Relaxed structures from a DFT study of a free-standing 1.84 nm thick (111) film of CoSi2 (Fm-3m); 18 atomic layers, both faces Si-terminated and cut 0.77 Å above the next Co layer, with 8.2 O atoms/nm² adsorbed in an ordered layer on the top face

They can include metastable forms, forms that only their symmetry keeps from distorting, and reference structures, such as a clean host or a free molecule. Many lattices were held, and may come from another functional.

A film (6 Co, 1 O and 12 Si atoms), relaxed in PBEsol:
19
Lattice="3.757 0 0 1.8785 3.2536 0 0 0 31.9" pbc="T T F"
Si 1.887 1.07 7.602
Co 1.887 3.238 8.254
Si 3.767 2.154 9.008
Si 1.9 3.249 10.545
Co 3.779 2.162 11.315
Si 1.903 1.076 12.053
Si 3.818 2.183 13.617
Co 1.942 1.1 14.361
Si 0.066 0.014 15.118
Si 1.975 1.102 16.661
Co 0.1 0.018 17.419
Si 3.858 2.188 18.179
Si 0.119 0.018 19.725
Co 3.878 2.19 20.476
Si 2 1.116 21.284
Si 3.886 2.25 22.755
Co 2.009 1.082 23.576
Si 0.131 0.048 24.336
O 2.012 2.032 25.332

A film (6 Co, 1 O and 12 Si atoms), relaxed in PBEsol:
19
Lattice="3.757 0 0 1.8785 3.2536 0 0 0 31.9" pbc="T T F"
Si 1.887 1.076 7.661
Co 1.886 3.244 8.311
Si 3.765 2.159 9.063
Si 1.882 3.248 10.601
Co 3.761 2.161 11.369
Si 1.882 1.073 12.105
Si 3.755 2.152 13.67
Co 1.876 1.068 14.413
Si 1.876 3.232 15.168
Si 1.871 1.028 16.712
Co 1.87 3.194 17.468
Si 3.749 2.109 18.225
Si 1.866 3.17 19.773
Co 3.744 2.087 20.523
Si 1.865 1.011 21.329
Si 3.742 2.137 22.801
Co 1.863 0.968 23.62
Si 1.863 3.187 24.381
O 1.862 1.916 25.376

A film (6 Co, 1 O and 12 Si atoms), relaxed in PBEsol:
19
Lattice="3.757 0 0 1.8785 3.2536 0 0 0 31.9" pbc="T T F"
Si 1.899 1.093 7.659
Co 0.021 0.009 8.311
Si 3.778 2.178 9.064
Si 0.007 0.005 10.601
Co 3.766 2.175 11.371
Si 1.888 1.093 12.109
Si 3.734 2.179 13.672
Co 1.853 1.095 14.417
Si 3.731 0.012 15.173
Si 1.829 1.116 16.716
Co 3.705 0.033 17.474
Si 3.702 2.203 18.233
Si 3.671 0.057 19.78
Co 3.666 2.226 20.53
Si 1.778 1.137 21.339
Si 3.609 2.198 22.81
Co 1.803 1.156 23.63
Si 3.637 0.047 24.391
O 0.978 0.684 25.387

A film (6 Co, 1 O and 12 Si atoms), relaxed in r2SCAN:
19
Lattice="3.757 0 0 1.8785 3.2536 0 0 0 31.9" pbc="T T F"
Si 1.839 1.063 7.66
Co 5.596 3.232 8.313
Si 3.717 2.147 9.076
Si 5.595 3.232 10.6
Co 3.716 2.147 11.379
Si 1.837 1.062 12.134
Si 3.714 2.146 13.682
Co 1.834 1.06 14.437
Si 5.591 3.23 15.199
Si 1.831 1.059 16.739
Co 5.587 3.227 17.499
Si 3.707 2.142 18.264
Si 5.572 3.219 19.805
Co 3.691 2.133 20.564
Si 1.803 1.042 21.37
Si 3.621 2.092 22.84
Co 1.814 1.049 23.665
Si 5.539 3.2 24.418
O 0.976 0.565 25.43
